Relaxed structures from a DFT study of the aqueous cleavage of the Si-O bond of Si(OH)F2-OSi(OH)3 (a cluster model of SiO2) by water; 3 further explicit waters

They can include metastable forms and fragments. Learned potentials proposed many of the starting structures.

The reactants' complex (2 F, 12 H, 9 O and 2 Si atoms, singlet), relaxed in B3LYP-D4 in a continuum of water:
25
pbc="F F F"
O -0.316 -0.448 -2.248
Si -0.944 -1.577 -1.262
O -2.265 -1.065 -0.465
O -1.295 -2.928 -2.103
O 0.195 -2.074 -0.184
Si 1.556 -1.813 0.609
O 1.621 -0.454 1.453
F 1.813 -3.088 1.539
F 2.793 -1.794 -0.402
O 0.019 2.007 -1.203
O -0.418 0.473 2.702
O 2.338 1.939 0.173
O -1.895 1.386 0.61
H -0.185 0.479 -1.914
H -2.239 -0.163 -0.053
H -1.983 -2.892 -2.784
H 0.807 -0.113 1.973
H -0.026 2.776 -1.792
H 0.905 2.05 -0.75
H -0.927 -0.226 3.142
H -1.016 0.831 1.998
H 3.121 1.792 -0.379
H 2.202 1.092 0.653
H -1.252 1.775 -0.036
H -2.607 2.034 0.721

The products' complex (2 F, 12 H, 9 O and 2 Si atoms, singlet), relaxed in B3LYP-D4 in a continuum of water:
25
pbc="F F F"
O -2.17 -0.31 -1.191
Si -1.574 -0.255 0.324
O -2.792 -0.489 1.389
O -0.412 -1.405 0.46
O -0.969 1.243 0.598
Si 0.736 1.695 -2.556
O 0.088 0.243 -2.79
F 2.285 1.532 -2.172
F 0.745 2.513 -3.929
O -0.032 2.612 -1.486
O 1.122 -1.892 -1.783
O 0.741 1.458 2.596
O 1.197 -1.286 2.637
H -1.528 -0.15 -1.914
H -3.191 -1.37 1.459
H 0.171 -1.412 1.263
H 0.556 -0.613 -2.497
H 0.854 -2.712 -2.224
H -0.404 2.172 -0.671
H 0.596 -1.856 -0.948
H 0.901 -1.797 3.408
H 0.345 1.767 3.425
H -0.344 1.374 1.374
H 0.969 0.513 2.752
H 2.11 -1.576 2.475

An intermediate (2 F, 12 H, 9 O and 2 Si atoms, singlet), relaxed in B3LYP-D4 in a continuum of water:
25
pbc="F F F"
O -0.805 -1.215 -3.351
Si -0.891 -0.835 -1.763
O -1.811 -1.969 -1.029
O -1.552 0.654 -1.757
O 0.582 -0.802 -1.077
Si 1.645 -0.728 0.158
O 2.403 0.705 0.528
F 2.943 -1.293 -0.743
F 1.714 -2.028 1.139
O -0.98 2.016 0.529
O 1.358 3.285 0.316
O 0.299 -0.134 1.372
O -1.594 -1.988 1.733
H -0.601 -2.129 -3.597
H -1.781 -2.037 -0.047
H -1.415 1.216 -0.955
H 3.277 0.79 0.117
H -0.215 2.646 0.431
H -1.639 2.45 1.092
H 1.798 2.406 0.37
H 1.568 3.619 -0.57
H -0.388 -0.818 1.605
H -0.201 0.706 1.134
H -2.391 -1.698 2.206
H -1.325 -2.817 2.161

An intermediate (2 F, 12 H, 9 O and 2 Si atoms, singlet), relaxed in B3LYP-D4 in a continuum of water:
25
pbc="F F F"
O 0.824 0.013 -2.233
Si -0.08 1.185 -1.553
O 0.933 2.046 -0.576
O -0.587 2.236 -2.7
O -1.321 0.561 -0.738
Si -1.913 0.097 0.743
O -3.557 -0.084 0.937
F -2.041 1.706 1.292
F -1.773 -1.584 0.289
O 0.535 -2.334 -0.834
O 2.923 0.651 0.689
O -0.78 -0.232 1.964
O 1.479 -1.323 1.368
H 0.79 -0.882 -1.82
H 0.572 2.789 -0.068
H -1.267 1.954 -3.329
H -3.879 -0.971 0.724
H -0.401 -2.258 -0.534
H 0.663 -3.242 -1.15
H 2.27 1.253 0.256
H 3.274 1.143 1.448
H 0.588 -0.912 1.664
H -0.607 0.532 2.534
H 2.1 -0.53 1.117
H 1.256 -1.813 0.51

An intermediate (2 F, 12 H, 9 O and 2 Si atoms, singlet), relaxed in B3LYP-D4 in a continuum of water:
25
pbc="F F F"
O 2.163 2.32 -0.531
Si 1.347 0.93 -0.719
O 2.469 -0.236 -0.858
O 0.326 1.019 -1.981
O 0.447 0.548 0.657
Si -1.067 1.404 1.373
O -1.969 0.18 0.699
F -2.401 2.18 2.041
F -0.435 1.087 2.84
O 0.938 -1.717 1.647
O -0.538 2.735 0.547
O -1.246 -1.174 -1.578
O 1.026 -2.587 -0.925
H 1.624 3.08 -0.258
H 2.127 -1.154 -0.979
H -0.317 0.27 -2.047
H -2.92 0.235 0.877
H 0.651 -0.375 1.106
H 0.186 -2.051 2.162
H -1.999 -1.449 -2.123
H -1.111 3.515 0.596
H 0.151 -2.274 -1.259
H -1.626 -0.792 -0.75
H 1.21 -3.431 -1.362
H 0.965 -2.264 0.825
